Relaxed surfaces of Y12Co5Al (Immm)

Miller indices refer to the conventional cell with roughly a = 9.4 Å, b = 9.4 Å, c = 9.9 Å. A slab's termination, or an adsorbate's site, needn't be the most stable one. Unless it was free, the lattice is the bulk crystal's, which may come from another functional.

A (010) slab with Co10Y32 beyond the crystal's formula (Al4Co30Y80, net moment 18.2 μB), relaxed in r2SCAN:
114
Lattice="9.8972 0 0 0 19.0426 0 0 0 30.3649" pbc="T T F"
Y 1.728 14.282 7.67
Y 8.17 14.282 7.67
Y 4.949 12.595 8.004
Y 4.949 15.969 8.004
Y 3.122 9.563 8.582
Y 6.775 9.563 8.582
Y 3.122 19.001 8.582
Y 6.775 19.001 8.582
Y 0 11.283 8.666
Y 0 17.281 8.666
Y 0 2.022 8.878
Y 0 7.499 8.878
Co 4.949 10.892 10.168
Co 4.949 17.672 10.168
Co 1.119 0.147 10.379
Co 8.778 0.147 10.379
Y 3.181 2.923 10.423
Y 6.716 2.923 10.423
Y 3.181 6.598 10.423
Y 6.716 6.598 10.423
Co 1.119 9.374 10.379
Co 8.778 9.374 10.379
Al 0 14.282 10.38
Co 4.949 14.282 10.408
Co 4.949 0.849 10.518
Co 4.949 8.672 10.518
Y 2.738 12.466 10.501
Y 7.159 12.466 10.501
Y 2.738 16.098 10.501
Y 7.159 16.098 10.501
Co 4.949 4.761 11.548
Y 3.112 0.044 12.312
Y 6.786 0.044 12.312
Y 3.112 9.477 12.312
Y 6.786 9.477 12.312
Y 0 11.178 12.432
Y 0 17.386 12.432
Y 0 1.806 12.524
Y 0 7.715 12.524
Y 4.949 12.552 13.137
Y 4.949 16.012 13.137
Y 1.987 4.761 13.281
Y 7.911 4.761 13.281
Y 4.949 2.859 13.42
Y 4.949 6.663 13.42
Y 1.78 14.282 13.358
Y 8.117 14.282 13.358
Co 0 3.644 15.025
Co 0 5.877 15.025
Y 2.12 11.369 15.125
Y 7.777 11.369 15.125
Co 3.856 14.282 15.103
Co 6.041 14.282 15.103
Y 2.12 17.195 15.125
Y 7.777 17.195 15.125
Co 0 0 15.182
Al 4.949 0 15.182
Y 2.12 1.848 15.24
Y 7.777 1.848 15.24
Y 2.12 7.673 15.24
Y 7.777 7.673 15.24
Co 0 9.521 15.182
Al 4.949 9.521 15.182
Co 3.856 4.761 15.262
Co 6.041 4.761 15.262
Co 0 13.165 15.34
Co 0 15.399 15.34
Y 4.949 12.38 16.945
Y 4.949 16.184 16.945
Y 1.78 4.761 17.007
Y 8.117 4.761 17.007
Y 1.987 14.282 17.084
Y 7.911 14.282 17.084
Y 4.949 3.031 17.228
Y 4.949 6.49 17.228
Y 0 11.328 17.841
Y 0 17.236 17.841
Y 0 1.657 17.933
Y 0 7.864 17.933
Y 3.112 9.566 18.053
Y 6.786 9.566 18.053
Y 3.112 18.998 18.053
Y 6.786 18.998 18.053
Co 4.949 14.282 18.817
Co 4.949 10.37 19.847
Co 4.949 18.194 19.847
Y 2.738 2.945 19.864
Y 7.159 2.945 19.864
Y 2.738 6.576 19.864
Y 7.159 6.576 19.864
Y 3.181 12.445 19.942
Y 6.716 12.445 19.942
Y 3.181 16.119 19.942
Y 6.716 16.119 19.942
Al 0 4.761 19.985
Co 4.949 4.761 19.957
Co 1.119 9.668 19.986
Co 8.778 9.668 19.986
Co 1.119 18.896 19.986
Co 8.778 18.896 19.986
Co 4.949 1.371 20.197
Co 4.949 8.151 20.197
Y 0 11.543 21.487
Y 0 17.021 21.487
Y 0 1.762 21.699
Y 0 7.759 21.699
Y 3.122 0.042 21.783
Y 6.775 0.042 21.783
Y 3.122 9.479 21.783
Y 6.775 9.479 21.783
Y 4.949 3.073 22.361
Y 4.949 6.448 22.361
Y 1.728 4.761 22.694
Y 8.17 4.761 22.694

A (010) slab with Co10Y26 beyond the crystal's formula (Al4Co30Y74, net moment 7.6 μB), relaxed in r2SCAN:
108
Lattice="9.5213 0 0 0 19.7944 0 0 0 30.1345" pbc="T T F"
Y 3.806 4.967 8.257
Y 0.256 3.148 8.375
Y 9.495 16.504 8.388
Y 0.205 6.717 8.451
Y 7.477 0.034 8.617
Y 0.004 12.899 8.579
Y 2.041 9.903 8.714
Y 7.568 9.832 8.777
Y 1.414 19.631 9.024
Co 1.631 4.903 9.928
Co 8.883 18.344 10.119
Co 9.069 1.387 10.181
Y 6.671 3.177 10.21
Y 6.574 6.786 10.207
Co 0.137 8.671 10.18
Y 2.969 16.555 10.173
Co 8.876 4.891 10.295
Co 0.022 10.899 10.269
Y 3.022 12.906 10.272
Y 6.536 12.927 10.262
Co 1.116 14.796 10.327
Co 8.473 14.859 10.307
Y 6.566 16.665 10.274
Y 2.98 2.679 10.497
Y 2.99 7.204 10.534
Al 4.812 9.934 10.465
Co 4.587 4.928 10.769
Co 4.744 14.811 11.316
Y 0.038 16.683 12.136
Y 7.673 0.021 12.151
Y 9.49 3.138 12.232
Y 9.468 6.788 12.178
Y 0.012 12.99 12.156
Y 7.749 9.927 12.297
Y 1.758 9.966 12.355
Y 1.561 19.766 12.496
Y 6.481 4.952 13.124
Y 4.655 17.849 13.108
Y 2.944 4.958 13.168
Y 4.831 8.105 13.229
Y 4.777 11.819 13.167
Y 2.865 14.803 13.213
Y 6.635 14.836 13.203
Y 4.751 1.876 13.275
Y 7.717 12.048 15.023
Co 4.737 15.943 15.049
Y 7.649 17.743 14.976
Co 3.553 19.738 15.039
Co 5.776 19.738 14.995
Co 0.026 0.004 15.082
Y 1.82 2.148 15.083
Y 7.651 2.06 15.074
Co 4.737 3.858 15.076
Al 0 4.949 15.067
Co 4.785 6.04 15.058
Y 7.701 7.749 15.051
Y 1.87 7.837 15.061
Co 9.496 9.893 15.052
Co 3.745 9.954 15.14
Co 5.969 9.954 15.095
Co 4.784 13.749 15.085
Al 0 14.846 15.067
Y 1.804 17.643 15.111
Y 1.872 11.949 15.158
Y 4.691 1.792 16.905
Y 4.77 8.022 16.86
Y 2.887 14.856 16.932
Y 6.657 14.889 16.921
Y 3.04 4.945 17.011
Y 6.577 4.939 16.967
Y 4.866 11.843 17.026
Y 4.744 17.873 16.968
Y 7.961 9.926 17.639
Y 7.763 19.726 17.78
Y 1.773 19.765 17.837
Y 0.031 6.759 17.903
Y 0.054 3.109 17.957
Y 1.849 9.877 17.984
Y 9.483 13.008 17.998
Y 9.509 16.702 17.978
Co 4.778 14.881 18.818
Co 4.934 4.969 19.366
Y 6.532 2.693 19.6
Y 6.541 7.219 19.637
Al 4.709 19.758 19.669
Co 0.645 5.006 19.84
Co 1.048 14.832 19.828
Co 8.405 14.895 19.807
Y 2.948 3.112 19.927
Y 2.851 6.72 19.925
Y 2.956 13.027 19.86
Y 2.985 16.764 19.872
Y 6.5 16.786 19.863
Co 9.499 18.793 19.866
Co 9.384 1.226 19.955
Co 0.453 8.51 19.953
Co 0.639 11.348 20.016
Y 6.552 13.136 19.961
Co 7.89 4.994 20.207
Y 8.108 10.061 21.11
Y 1.953 0.065 21.358
Y 7.481 19.789 21.421
Y 2.045 9.863 21.518
Y 9.517 16.793 21.556
Y 9.316 3.18 21.683
Y 0.026 13.187 21.746
Y 9.265 6.75 21.76
Y 5.715 4.93 21.878

A (010) slab with Co10Y26 beyond the crystal's formula (Al2Co20Y50), relaxed in r2SCAN:
72
Lattice="9.5213 0 0 0 9.8972 0 0 0 34.8456" pbc="T T F"
Y 8.465 0 8.223
Y 4.952 1.801 8.467
Y 6.616 4.949 8.516
Y 4.952 8.096 8.467
Y 3.032 4.949 8.714
Co 6.367 0 9.968
Y 1.851 1.741 10.169
Co 4.909 3.801 10.216
Co 4.909 6.097 10.216
Y 1.851 8.156 10.169
Co 4.1 0 10.301
Y 7.711 2.249 10.509
Y 7.711 7.648 10.509
Co 9.341 0 10.732
Y 4.683 1.814 12.187
Y 4.683 8.083 12.187
Y 3.021 4.949 12.356
Y 6.439 4.949 12.443
Y 1.712 0 13.118
Y 7.7 0 13.151
Y 0.065 3.063 13.24
Y 0.065 6.834 13.24
Co 1.138 4.949 14.936
Co 4.768 4.949 14.98
Al 4.752 0 15.055
Co 9.502 1.085 15.09
Y 2.917 2.811 15.088
Y 6.616 2.784 15.054
Co 8.394 4.949 15.053
Y 2.917 7.086 15.088
Y 6.616 7.113 15.054
Co 9.502 8.813 15.09
Y 9.511 3.157 16.933
Y 9.511 6.74 16.933
Y 1.737 0 17.043
Y 7.781 0 17.089
Y 3.027 4.949 17.802
Y 6.504 4.949 17.756
Y 4.774 1.791 17.912
Y 4.774 8.106 17.912
Co 5.891 0 19.792
Y 1.847 2.138 19.758
Y 7.669 2.164 19.791
Co 4.783 3.864 19.755
Al 0.012 4.949 19.79
Co 4.783 6.033 19.755
Y 7.669 7.733 19.791
Y 1.847 7.76 19.758
Co 3.625 0 19.909
Co 9.517 0 19.865
Y 4.699 1.886 21.605
Y 4.699 8.011 21.605
Y 3.052 4.949 21.727
Y 6.585 4.949 21.694
Y 7.846 0 22.402
Y 1.743 0 22.489
Y 0.081 3.135 22.659
Y 0.081 6.763 22.659
Co 4.944 4.949 24.113
Y 6.573 2.699 24.337
Y 6.573 7.198 24.337
Co 0.663 4.949 24.544
Co 9.376 1.148 24.629
Co 9.376 8.749 24.629
Y 2.912 3.208 24.676
Y 2.912 6.69 24.676
Co 7.918 4.949 24.876
Y 1.733 0 26.131
Y 7.67 0 26.329
Y 9.333 3.148 26.378
Y 9.333 6.75 26.378
Y 5.82 4.949 26.622

A (010) slab with H added as an adsorbate (Al2Co10HY24), relaxed in RPBE with the first 18 atoms held:
37
Lattice="9.5408 0 0 0 9.9645 0 0 0 24.0107" pbc="T T F"
Y 0 3.216 6.547
Y 0 6.748 6.547
Y 1.912 0 6.724
Y 7.628 0 6.724
Co 0 1.267 8.121
Co 0 8.698 8.121
Y 2.999 3.064 8.329
Y 6.542 3.064 8.329
Y 2.999 6.901 8.329
Y 6.542 6.901 8.329
Al 4.77 0 8.394
Co 1.099 4.982 8.487
Co 8.442 4.982 8.487
Co 4.77 4.982 9.337
Y 1.854 0 10.191
Y 7.687 0 10.191
Y 0 3.048 10.281
Y 0 6.917 10.281
Y 4.74 1.951 11.241
Y 4.774 8.02 11.219
Y 2.922 4.973 11.319
Y 6.664 4.987 11.302
Co 9.524 9.947 12.181
Co 3.639 9.961 13.013
Co 5.841 9.96 12.962
Al 0.041 5.003 13.115
Y 7.713 1.922 13.166
Y 1.747 8.034 13.178
Y 7.744 8.049 13.174
Y 1.712 1.906 13.273
Co 4.943 3.85 13.327
Co 4.895 6.245 13.389
Y 2.864 4.884 14.798
Y 6.761 4.994 14.847
Y 4.625 1.862 14.896
Y 4.748 8.222 14.951
H 2.542 2.688 15.307

A (010) slab with H added as an adsorbate (Al2Co10HY24), relaxed in RPBE with the first 18 atoms held:
37
Lattice="9.5408 0 0 0 9.9645 0 0 0 24.0107" pbc="T T F"
Y 0 3.216 6.547
Y 0 6.748 6.547
Y 1.912 0 6.724
Y 7.628 0 6.724
Co 0 1.267 8.121
Co 0 8.698 8.121
Y 2.999 3.064 8.329
Y 6.542 3.064 8.329
Y 2.999 6.901 8.329
Y 6.542 6.901 8.329
Al 4.77 0 8.394
Co 1.099 4.982 8.487
Co 8.442 4.982 8.487
Co 4.77 4.982 9.337
Y 1.854 0 10.191
Y 7.687 0 10.191
Y 0 3.048 10.281
Y 0 6.917 10.281
Y 4.771 1.942 11.226
Y 4.771 8.022 11.226
Y 2.913 4.982 11.321
Y 6.63 4.982 11.326
Co 9.537 0 12.337
Co 3.678 0 13.009
Co 5.866 0 13.005
Al 0.003 4.982 13.124
Y 1.758 1.895 13.207
Y 7.779 1.896 13.207
Y 1.758 8.07 13.207
Y 7.779 8.069 13.207
Co 4.777 3.748 13.389
Co 4.777 6.216 13.389
H 9.536 0 13.954
Y 2.847 4.982 14.798
Y 6.707 4.982 14.804
Y 4.772 1.777 14.951
Y 4.772 8.188 14.951

A (010) slab with H added as an adsorbate (Al2Co10HY24), relaxed in RPBE with the first 18 atoms held:
37
Lattice="9.5408 0 0 0 9.9645 0 0 0 24.0107" pbc="T T F"
Y 0 3.216 6.547
Y 0 6.748 6.547
Y 1.912 0 6.724
Y 7.628 0 6.724
Co 0 1.267 8.121
Co 0 8.698 8.121
Y 2.999 3.064 8.329
Y 6.542 3.064 8.329
Y 2.999 6.901 8.329
Y 6.542 6.901 8.329
Al 4.77 0 8.394
Co 1.099 4.982 8.487
Co 8.442 4.982 8.487
Co 4.77 4.982 9.337
Y 1.854 0 10.191
Y 7.687 0 10.191
Y 0 3.048 10.281
Y 0 6.917 10.281
Y 4.77 1.933 11.219
Y 4.77 8.024 11.221
Y 2.917 4.978 11.321
Y 6.624 4.978 11.321
Co 0 9.901 12.386
Co 3.674 9.963 13.004
Co 5.866 9.963 13.004
Al 0 4.952 13.119
Y 1.772 1.916 13.194
Y 7.769 1.916 13.194
Y 1.773 8.032 13.186
Y 7.768 8.032 13.186
Co 4.77 3.712 13.392
Co 4.77 6.214 13.384
H 0 0.534 13.898
Y 2.854 4.975 14.8
Y 6.686 4.975 14.8
Y 4.77 8.179 14.944
Y 4.77 1.759 14.962

A (010) slab with CH3 added as an adsorbate (Al2CCo10H3Y24), relaxed in RPBE with the first 18 atoms held:
40
Lattice="9.5408 0 0 0 9.9645 0 0 0 24.0107" pbc="T T F"
Y 0 3.216 6.547
Y 0 6.748 6.547
Y 1.912 0 6.724
Y 7.628 0 6.724
Co 0 1.267 8.121
Co 0 8.698 8.121
Y 2.999 3.064 8.329
Y 6.542 3.064 8.329
Y 2.999 6.901 8.329
Y 6.542 6.901 8.329
Al 4.77 0 8.394
Co 1.099 4.982 8.487
Co 8.442 4.982 8.487
Co 4.77 4.982 9.337
Y 1.854 0 10.191
Y 7.687 0 10.191
Y 0 3.048 10.281
Y 0 6.917 10.281
Y 4.774 1.947 11.23
Y 4.771 8.017 11.233
Y 2.911 4.981 11.312
Y 6.624 4.983 11.311
Co 0 9.962 12.185
Co 3.682 0.001 12.983
Co 5.885 0.001 12.981
Al 9.536 4.982 13.14
Y 1.791 1.915 13.182
Y 7.774 1.911 13.196
Y 7.771 8.049 13.196
Y 1.786 8.054 13.187
Co 4.735 3.785 13.384
Co 4.753 6.169 13.382
Y 2.833 4.982 14.828
Y 6.682 4.981 14.82
Y 4.78 1.658 15.059
Y 4.778 8.295 15.058
C 4.756 9.901 17.017
H 3.866 9.336 17.377
H 5.648 9.351 17.393
H 4.742 0.856 17.641

A (010) slab with CH3 added as an adsorbate (Al2CCo10H3Y24), relaxed in RPBE with the first 18 atoms held:
40
Lattice="9.5408 0 0 0 9.9645 0 0 0 24.0107" pbc="T T F"
Y 0 3.216 6.547
Y 0 6.748 6.547
Y 1.912 0 6.724
Y 7.628 0 6.724
Co 0 1.267 8.121
Co 0 8.698 8.121
Y 2.999 3.064 8.329
Y 6.542 3.064 8.329
Y 2.999 6.901 8.329
Y 6.542 6.901 8.329
Al 4.77 0 8.394
Co 1.099 4.982 8.487
Co 8.442 4.982 8.487
Co 4.77 4.982 9.337
Y 1.854 0 10.191
Y 7.687 0 10.191
Y 0 3.048 10.281
Y 0 6.917 10.281
Y 4.776 1.946 11.221
Y 4.739 8.015 11.242
Y 2.915 4.992 11.314
Y 6.66 4.979 11.295
Co 9.529 0.007 12.191
Co 5.849 0.007 12.958
Co 3.649 9.962 13.028
Al 0.038 4.972 13.114
Y 1.754 1.925 13.176
Y 7.75 1.907 13.182
Y 7.723 8.046 13.164
Co 4.889 6.086 13.329
Y 1.714 8.067 13.28
Co 4.873 3.731 13.387
Y 6.765 4.968 14.837
Y 2.834 5.095 14.818
Y 4.635 8.092 14.903
Y 4.749 1.749 14.952
H 1.436 8.119 15.977
C 2.296 7.425 16.067
H 1.86 6.593 16.666
H 2.936 7.942 16.819

A (010) slab with Cl added as an adsorbate (Al2ClCo10Y24), relaxed in RPBE with the first 18 atoms held:
37
Lattice="9.5408 0 0 0 9.9645 0 0 0 24.0107" pbc="T T F"
Y 0 3.216 6.547
Y 0 6.748 6.547
Y 1.912 0 6.724
Y 7.628 0 6.724
Co 0 1.267 8.121
Co 0 8.698 8.121
Y 2.999 3.064 8.329
Y 6.542 3.064 8.329
Y 2.999 6.901 8.329
Y 6.542 6.901 8.329
Al 4.77 0 8.394
Co 1.099 4.982 8.487
Co 8.442 4.982 8.487
Co 4.77 4.982 9.337
Y 1.854 0 10.191
Y 7.687 0 10.191
Y 0 3.048 10.281
Y 0 6.917 10.281
Y 4.773 1.943 11.238
Y 4.773 8.021 11.238
Y 2.907 4.982 11.305
Y 6.631 4.982 11.305
Co 0.002 0 12.185
Co 3.68 0 12.999
Co 5.879 0 13.003
Al 9.538 4.982 13.135
Y 1.785 1.907 13.187
Y 7.771 1.908 13.194
Y 1.785 8.057 13.187
Y 7.771 8.056 13.194
Co 4.756 3.811 13.384
Co 4.756 6.153 13.384
Y 2.817 4.982 14.828
Y 6.71 4.982 14.819
Y 4.779 1.72 15.047
Y 4.779 8.244 15.047
Cl 4.762 0 17.173

A (010) slab with Cl added as an adsorbate (Al2ClCo10Y24), relaxed in RPBE with the first 18 atoms held:
37
Lattice="9.5408 0 0 0 9.9645 0 0 0 24.0107" pbc="T T F"
Y 0 3.216 6.547
Y 0 6.748 6.547
Y 1.912 0 6.724
Y 7.628 0 6.724
Co 0 1.267 8.121
Co 0 8.698 8.121
Y 2.999 3.064 8.329
Y 6.542 3.064 8.329
Y 2.999 6.901 8.329
Y 6.542 6.901 8.329
Al 4.77 0 8.394
Co 1.099 4.982 8.487
Co 8.442 4.982 8.487
Co 4.77 4.982 9.337
Y 1.854 0 10.191
Y 7.687 0 10.191
Y 0 3.048 10.281
Y 0 6.917 10.281
Y 4.771 8.013 11.218
Y 4.803 1.946 11.251
Y 2.886 4.984 11.3
Y 6.629 4.965 11.326
Co 0.015 0 12.184
Co 3.683 9.955 12.967
Co 5.884 9.959 13.009
Al 9.495 5.006 13.098
Y 1.807 1.918 13.161
Y 1.794 8.046 13.176
Y 7.787 8.058 13.174
Y 7.834 1.873 13.272
Co 4.674 3.863 13.362
Co 4.64 6.233 13.392
Y 2.759 4.996 14.832
Y 6.698 4.954 14.839
Y 4.835 1.838 14.914
Y 4.782 8.215 14.952
Cl 7.196 2.587 16.199

A (010) slab with Cl added as an adsorbate (Al2ClCo10Y24), relaxed in RPBE with the first 18 atoms held:
37
Lattice="9.5408 0 0 0 9.9645 0 0 0 24.0107" pbc="T T F"
Y 0 3.216 6.547
Y 0 6.748 6.547
Y 1.912 0 6.724
Y 7.628 0 6.724
Co 0 1.267 8.121
Co 0 8.698 8.121
Y 2.999 3.064 8.329
Y 6.542 3.064 8.329
Y 2.999 6.901 8.329
Y 6.542 6.901 8.329
Al 4.77 0 8.394
Co 1.099 4.982 8.487
Co 8.442 4.982 8.487
Co 4.77 4.982 9.337
Y 1.854 0 10.191
Y 7.687 0 10.191
Y 0 3.048 10.281
Y 0 6.917 10.281
Y 4.753 1.936 11.242
Y 4.798 8.031 11.212
Y 2.884 4.972 11.314
Y 6.649 4.975 11.326
Co 0.004 9.957 12.172
Co 5.889 0.004 13.01
Co 3.687 9.945 13.029
Y 1.82 7.968 13.127
Y 1.741 1.841 13.23
Y 7.732 1.976 13.151
Al -0.001 5.002 13.163
Y 7.824 8.094 13.216
Co 4.561 6.209 13.277
Co 4.968 3.755 13.39
Y 4.79 1.738 14.94
Y 2.932 4.987 14.857
Y 6.639 5.026 14.865
Y 4.777 8.116 14.952
Cl 4.758 6.101 16.949

A (010) slab with S added as an adsorbate (Al2Co10SY24), relaxed in RPBE with the first 18 atoms held:
37
Lattice="9.5408 0 0 0 9.9645 0 0 0 24.0107" pbc="T T F"
Y 0 3.216 6.547
Y 0 6.748 6.547
Y 1.912 0 6.724
Y 7.628 0 6.724
Co 0 1.267 8.121
Co 0 8.698 8.121
Y 2.999 3.064 8.329
Y 6.542 3.064 8.329
Y 2.999 6.901 8.329
Y 6.542 6.901 8.329
Al 4.77 0 8.394
Co 1.099 4.982 8.487
Co 8.442 4.982 8.487
Co 4.77 4.982 9.337
Y 1.854 0 10.191
Y 7.687 0 10.191
Y 0 3.048 10.281
Y 0 6.917 10.281
Y 4.759 8.006 11.212
Y 4.819 1.964 11.262
Y 2.875 4.984 11.291
Y 6.632 4.967 11.32
Co 0.023 9.917 12.175
Co 3.681 9.956 12.942
Co 5.882 9.933 12.973
Y 1.834 1.933 13.136
Al 9.515 5.022 13.07
Y 7.771 8.001 13.128
Y 1.776 8.07 13.194
Y 7.852 1.815 13.39
Co 4.594 3.903 13.351
Co 4.715 6.178 13.383
Y 2.727 5.011 14.84
Y 4.852 1.846 14.949
Y 6.781 4.881 14.902
Y 4.803 8.196 14.92
S 7.185 2.53 16.018

A (010) slab with S added as an adsorbate (Al2Co10SY24), relaxed in RPBE with the first 18 atoms held:
37
Lattice="9.5408 0 0 0 9.9645 0 0 0 24.0107" pbc="T T F"
Y 0 3.216 6.547
Y 0 6.748 6.547
Y 1.912 0 6.724
Y 7.628 0 6.724
Co 0 1.267 8.121
Co 0 8.698 8.121
Y 2.999 3.064 8.329
Y 6.542 3.064 8.329
Y 2.999 6.901 8.329
Y 6.542 6.901 8.329
Al 4.77 0 8.394
Co 1.099 4.982 8.487
Co 8.442 4.982 8.487
Co 4.77 4.982 9.337
Y 1.854 0 10.191
Y 7.687 0 10.191
Y 0 3.048 10.281
Y 0 6.917 10.281
Y 4.77 1.93 11.249
Y 4.77 8.021 11.205
Y 2.876 4.984 11.314
Y 6.664 4.984 11.314
Co 0 9.951 12.17
Co 3.67 9.945 13.034
Co 5.87 9.945 13.034
Y 1.772 1.898 13.191
Y 7.769 1.898 13.191
Al 0 4.998 13.163
Co 4.77 6.131 13.194
Y 1.765 8.029 13.163
Y 7.776 8.029 13.163
Co 4.77 3.813 13.371
Y 4.77 1.73 14.926
Y 2.95 4.991 14.965
Y 6.591 4.991 14.965
Y 4.77 8.055 14.976
S 4.77 5.975 16.737

A (010) slab with N added as an adsorbate (Al2Co10NY24), relaxed in RPBE with the first 18 atoms held:
37
Lattice="9.5408 0 0 0 9.9645 0 0 0 24.0107" pbc="T T F"
Y 0 3.216 6.547
Y 0 6.748 6.547
Y 1.912 0 6.724
Y 7.628 0 6.724
Co 0 1.267 8.121
Co 0 8.698 8.121
Y 2.999 3.064 8.329
Y 6.542 3.064 8.329
Y 2.999 6.901 8.329
Y 6.542 6.901 8.329
Al 4.77 0 8.394
Co 1.099 4.982 8.487
Co 8.442 4.982 8.487
Co 4.77 4.982 9.337
Y 1.854 0 10.191
Y 7.687 0 10.191
Y 0 3.048 10.281
Y 0 6.917 10.281
Y 4.732 1.95 11.241
Y 4.795 7.995 11.239
Y 2.926 4.989 11.334
Y 6.661 5 11.299
Co 9.508 9.848 12.148
Co 5.821 0.014 12.944
Co 3.624 9.892 12.948
Y 7.629 1.998 13.123
Al 0.018 5.02 13.057
Y 1.779 7.92 13.107
Y 7.794 8.13 13.208
Co 5.234 3.792 13.336
Co 4.681 6.025 13.363
Y 1.642 1.799 13.461
Y 6.858 5.041 14.823
Y 4.741 8.136 14.847
Y 2.664 4.813 14.995
Y 4.595 1.827 15.054
N 2.672 2.735 15.169

A (010) slab with N added as an adsorbate (Al2Co10NY24), relaxed in RPBE with the first 18 atoms held:
37
Lattice="9.5408 0 0 0 9.9645 0 0 0 24.0107" pbc="T T F"
Y 0 3.216 6.547
Y 0 6.748 6.547
Y 1.912 0 6.724
Y 7.628 0 6.724
Co 0 1.267 8.121
Co 0 8.698 8.121
Y 2.999 3.064 8.329
Y 6.542 3.064 8.329
Y 2.999 6.901 8.329
Y 6.542 6.901 8.329
Al 4.77 0 8.394
Co 1.099 4.982 8.487
Co 8.442 4.982 8.487
Co 4.77 4.982 9.337
Y 1.854 0 10.191
Y 7.687 0 10.191
Y 0 3.048 10.281
Y 0 6.917 10.281
Y 4.77 8.044 11.207
Y 4.77 1.994 11.278
Y 2.916 4.965 11.335
Y 6.628 4.966 11.334
Co -0.001 9.956 12.169
Co 3.667 9.963 13
Co 5.875 9.963 13
Al 0.002 4.939 13.125
Y 1.749 1.913 13.178
Y 7.792 1.914 13.176
Y 1.794 8.016 13.178
Y 7.744 8.016 13.179
Co 4.773 4.009 13.257
Co 4.779 6.35 13.346
Y 4.772 1.895 15.01
Y 4.77 8.276 14.974
Y 3 4.947 15.071
Y 6.548 4.949 15.072
N 4.774 3.938 15.779
